Relaxed structures: Fm-3m RbI(110) on P42/mnm TiO2(110)

3 cells of RbI(110) on 6 of TiO2(110), with [001] along [1-11]; the film is strained by +4.1% and −2.6% in the plane and −2.0% along its normal. The learned potential PET-MAD placed the film on the substrate, for up to three pairs of terminations. DFT then relaxed up to 6 Å on each side of the interface, with the rest of the substrate held and the rest of the film rigid, and the same atoms of each slab alone.

The interface (21 I, 144 O, 21 Rb and 72 Ti atoms), relaxed in r2SCAN+rVV10:
258
Lattice="2.9574 6.4877 0 -14.787 6.4877 0 0 0 50.4" pbc="T T F"
O -14.777 6.484 7.311
O -11.819 6.484 7.311
O -8.862 6.484 7.311
O -5.905 6.484 7.311
O -2.947 6.484 7.311
O 0.01 6.484 7.311
O -4.431 2.026 8.439
O -1.474 2.026 8.439
O -7.388 4.46 8.445
O -4.43 4.46 8.445
O -1.473 4.46 8.445
O 1.485 4.46 8.445
Ti -13.29 6.491 8.373
Ti -10.333 6.491 8.373
Ti -7.375 6.491 8.373
Ti -4.418 6.491 8.373
Ti -1.461 6.491 8.373
Ti 1.497 6.491 8.373
O -13.303 8.514 8.439
O -10.346 8.514 8.439
O -7.389 8.514 8.439
O -4.431 8.514 8.439
O -10.345 10.948 8.445
O -7.388 10.948 8.445
Ti -5.911 3.245 8.767
Ti -2.954 3.245 8.767
Ti 0.004 3.245 8.767
Ti -11.826 9.732 8.767
Ti -8.869 9.732 8.767
Ti -5.911 9.732 8.767
O 0 0.003 9.849
O -11.829 6.491 9.849
O -8.872 6.491 9.849
O -5.915 6.491 9.849
O -2.957 6.491 9.849
O 0 6.491 9.849
O -5.915 3.242 10.564
O -2.957 3.242 10.564
O 0 3.242 10.564
O -11.83 9.73 10.564
O -8.872 9.73 10.564
O -5.915 9.73 10.564
Ti -14.775 6.487 11.701
Ti -11.818 6.487 11.701
Ti -8.86 6.487 11.701
Ti -5.903 6.487 11.701
Ti -2.946 6.487 11.701
Ti 0.012 6.487 11.701
O -1.479 1.298 11.81
O -10.352 5.187 11.81
O -7.394 5.187 11.81
O -4.437 5.187 11.81
O -1.48 5.187 11.81
O 1.478 5.187 11.81
O -13.309 7.786 11.81
O -10.351 7.786 11.81
O -7.394 7.786 11.81
O -4.436 7.786 11.81
O -1.479 7.786 11.81
O -10.352 11.675 11.81
Ti -4.437 3.243 11.922
Ti -1.479 3.243 11.922
Ti 1.478 3.243 11.922
Ti -10.351 9.731 11.922
Ti -7.394 9.731 11.922
Ti -4.437 9.731 11.922
O -5.915 3.244 13.098
O -2.957 3.244 13.098
O 0 3.244 13.098
O -11.83 9.732 13.098
O -8.872 9.732 13.098
O -5.915 9.732 13.098
O 0 0 13.802
O -11.83 6.488 13.802
O -8.872 6.488 13.802
O -5.915 6.488 13.802
O -2.957 6.488 13.802
O 0 6.488 13.802
O -4.436 1.974 15.072
O -1.479 1.974 15.072
Ti -5.915 3.244 15.072
Ti -2.957 3.244 15.072
Ti 0 3.244 15.072
O -7.394 4.514 15.072
O -4.436 4.514 15.072
O -1.479 4.514 15.072
O 1.479 4.514 15.072
Ti -13.308 6.488 15.072
Ti -10.351 6.488 15.072
Ti -7.394 6.488 15.072
Ti -4.436 6.488 15.072
Ti -1.479 6.488 15.072
Ti 1.479 6.488 15.072
O -13.308 8.462 15.072
O -10.351 8.462 15.072
O -7.394 8.462 15.072
O -4.436 8.462 15.072
Ti -11.83 9.732 15.072
Ti -8.872 9.732 15.072
Ti -5.915 9.732 15.072
O -10.351 11.001 15.072
O -7.393 11.001 15.072
O 0 0 16.342
O -11.83 6.488 16.342
O -8.872 6.488 16.342
O -5.915 6.488 16.342
O -2.957 6.488 16.342
O 0 6.488 16.342
O -5.915 3.244 17.046
O -2.957 3.244 17.046
O 0 3.244 17.046
O -11.83 9.732 17.046
O -8.872 9.732 17.046
O -5.915 9.732 17.046
Ti 0 0 18.315
O -1.479 1.27 18.315
Ti -7.394 3.244 18.315
Ti -4.436 3.244 18.315
Ti -1.479 3.244 18.315
Ti 1.479 3.244 18.315
O -10.351 5.218 18.315
O -7.393 5.218 18.315
O -4.436 5.218 18.315
O -1.479 5.218 18.315
O 1.479 5.218 18.315
Ti -11.83 6.488 18.315
Ti -8.872 6.488 18.315
Ti -5.915 6.488 18.315
Ti -2.957 6.488 18.315
Ti 0 6.488 18.315
O -13.308 7.758 18.315
O -10.351 7.758 18.315
O -7.393 7.758 18.315
O -4.436 7.758 18.315
O -1.479 7.758 18.315
Ti -10.351 9.732 18.315
Ti -7.393 9.732 18.315
O -10.351 11.706 18.315
O -5.915 3.244 19.585
O -2.957 3.244 19.585
O 0 3.244 19.585
O -11.83 9.732 19.585
O -8.872 9.732 19.585
O -5.915 9.732 19.585
O 0 0 20.289
O -11.83 6.488 20.289
O -8.872 6.488 20.289
O -5.915 6.488 20.289
O -2.957 6.488 20.289
O 0 6.488 20.289
O -4.431 1.95 21.55
Ti -13.317 6.522 21.492
Ti -10.34 6.522 21.493
Ti -7.421 6.525 21.515
Ti -4.448 6.516 21.47
Ti -1.48 6.523 21.469
Ti 1.501 6.522 21.505
O -4.437 8.435 21.543
O -10.351 11.028 21.546
O -1.477 1.951 21.56
Ti -2.964 3.272 21.646
Ti -0.008 3.276 21.64
O -7.392 4.535 21.567
O -4.44 4.538 21.571
O -1.485 4.54 21.557
O 1.472 4.541 21.552
O -13.306 8.441 21.568
O -10.356 8.441 21.559
O -7.394 8.439 21.553
Ti -11.834 9.762 21.643
Ti -8.88 9.764 21.635
Ti -5.918 9.757 21.634
O -7.392 11.024 21.558
Ti -5.926 3.261 21.651
O -11.826 6.473 22.812
O -5.914 6.503 22.823
O -2.95 6.501 22.849
O -0.006 6.486 22.829
O -8.87 6.493 22.856
O 2.951 6.483 22.861
O -5.924 3.189 23.513
O -2.957 3.234 23.516
O -0.005 3.265 23.511
O -8.88 9.731 23.503
O -5.903 9.713 23.507
O -11.817 9.781 23.509
Ti -11.827 6.493 24.612
Ti -5.921 6.468 24.628
Ti -0.001 6.488 24.625
Ti 0.013 0.036 24.747
Ti -2.974 6.45 24.668
O -4.454 5.222 24.84
Ti -8.877 6.484 24.756
O -13.28 7.75 24.811
O -1.499 1.239 24.903
Ti -4.438 3.229 24.921
Ti 1.469 3.255 24.896
O -7.379 5.242 24.905
O -1.477 5.248 24.935
O -10.365 5.253 24.881
O -10.37 7.724 24.899
O -7.38 7.708 24.905
Ti -7.4 9.726 24.884
O -10.338 11.766 24.937
Ti -1.488 3.247 24.989
O 1.47 5.285 24.979
O -4.445 7.681 24.971
O -1.484 7.682 24.997
Ti -10.359 9.744 24.978
Ti -4.449 9.71 24.98
O -5.914 3.236 26.044
O -2.98 3.183 26.047
O 0.023 3.275 26.042
O -11.846 9.733 26.042
O -8.855 9.738 26.03
O -5.944 9.72 26.036
I -8.944 6.469 27.829
I -14.403 6.978 27.858
I -3.624 5.643 28.192
Rb -4.91 2.192 28.364
Rb 1.652 3.999 28.37
Rb -7.453 9.7 28.414
Rb -11.619 7.04 30.432
Rb -1.664 3.227 30.468
Rb -6.398 5.758 30.492
I -0.071 6.419 30.607
I -4.852 8.999 30.708
I -10.194 10.296 30.654
I 0.841 2.05 33.017
I -4.088 4.212 33.017
Rb 2.319 5.294 33.017
I -9.017 6.375 33.017
Rb -2.61 7.456 33.017
Rb -7.538 9.619 33.017
Rb -1.624 3.131 35.551
Rb -6.553 5.294 35.551
I -0.145 6.375 35.551
Rb -11.482 7.456 35.551
I -5.074 8.537 35.551
I -10.003 10.7 35.551
I 0.841 2.05 38.085
I -4.088 4.212 38.085
Rb 2.319 5.294 38.085
I -9.017 6.375 38.085
Rb -2.61 7.456 38.085
Rb -7.538 9.619 38.085
Rb -1.617 3.14 40.643
Rb -6.546 5.303 40.643
Rb -11.475 7.465 40.643
I -0.142 6.388 40.654
I -5.071 8.551 40.654
I -10 10.714 40.654
Rb 2.321 5.303 43.027
Rb -2.608 7.465 43.027
Rb -7.537 9.628 43.027
I 0.843 2.061 43.087
I -4.086 4.223 43.087
I -9.015 6.386 43.087

The strained slab of Fm-3m RbI(110) alone (21 I and 21 Rb atoms), relaxed in r2SCAN+rVV10:
42
Lattice="2.9574 6.4877 0 -14.787 6.4877 0 0 0 28.8" pbc="T T F"
I 0.814 2.012 6.862
I -4.096 4.223 6.854
Rb 2.299 5.251 6.947
I -9.038 6.299 6.862
Rb -2.63 7.465 6.93
Rb -7.561 9.543 6.947
Rb -1.641 3.107 9.302
Rb -6.57 5.245 9.314
I -0.172 6.353 9.322
Rb -11.507 7.401 9.299
I -5.097 8.491 9.333
I -10.026 10.647 9.329
I 0.812 1.991 11.876
I -4.117 4.154 11.876
Rb 2.291 5.235 11.876
I -9.046 6.316 11.876
Rb -2.638 7.397 11.876
Rb -7.567 9.56 11.876
Rb -1.652 3.072 14.41
Rb -6.581 5.235 14.41
I -0.173 6.316 14.41
Rb -11.51 7.397 14.41
I -5.102 8.479 14.41
I -10.031 10.641 14.41
I 0.812 1.991 16.944
I -4.117 4.154 16.944
Rb 2.291 5.235 16.944
I -9.046 6.316 16.944
Rb -2.638 7.397 16.944
Rb -7.567 9.56 16.944
Rb -1.645 3.081 19.502
Rb -6.575 5.244 19.502
I -0.171 6.33 19.513
Rb -11.504 7.407 19.502
I -5.1 8.492 19.513
I -10.029 10.655 19.513
I 0.815 2.002 21.946
I -4.114 4.165 21.946
Rb 2.293 5.244 21.886
I -9.043 6.327 21.946
Rb -2.636 7.407 21.886
Rb -7.565 9.569 21.886
